Relaxed point defects in LiSi2As3 (Cc)

Each is one defect in a periodic cell, named by the atoms that it adds and removes. Nearby atoms may have rearranged, and its site needn't be the most stable one. Unless it was free, the lattice is the bulk crystal's, which may come from another functional.

One interstitial H atom (As6HLi2Si4), relaxed in r2SCAN+rVV10 with the lattice free:
13
Lattice="6.7626 0.0023 0.3781 -4.8812 0.042 -6.7489 -10.1413 5.9797 -0.6085" pbc="T T T"
Si -11.769 4.918 -7.158
Si -8.434 2.782 -6.794
H -7.735 5.452 -6.356
As -4.91 5.078 -4.408
As -4.821 1.18 -4.302
As -1.433 2.971 -3.986
Li -9.391 5.137 -3.693
Si -5.922 3.083 -3.565
Si -2.702 1.044 -3.396
As -5.702 3.017 -1.203
As -2.339 4.632 -0.846
As 4.303 0.87 -0.646
Li -0.163 1.037 -0.047
